Relaxed structures: CuAl2 with Pb on 6 of 16 Al sites

The cell and atoms relaxed within their starting symmetry. The learned potential PET-MAD chose the sites of any additives.

The crystal (Al10Cu8Pb6), relaxed in r2SCAN:
{"group": "P-1", "cell": {"a": 8.083, "b": 8.338, "c": 8.468, "alpha": 63.1, "beta": 64.13, "gamma": 77.8}, "sites": [["Al", "2i", 0.1341, 0.3884, 0.0514], ["Al", "2i", 0.1705, 0.9095, 0.4767], ["Al", "2i", 0.3287, 0.5734, 0.5311], ["Al", "2i", 0.3872, 0.1213, 0.0596], ["Al", "2i", 0.3918, 0.6457, 0.9695], ["Cu", "2i", 0.0519, 0.061, 0.2191], ["Cu", "2i", 0.199, 0.694, 0.7837], ["Cu", "2i", 0.2993, 0.7978, 0.2148], ["Cu", "2i", 0.4524, 0.4457, 0.7923], ["Pb", "2i", 0.0098, 0.2349, 0.8479], ["Pb", "2i", 0.2061, 0.3759, 0.3762], ["Pb", "2i", 0.3779, 0.0119, 0.6962]]}
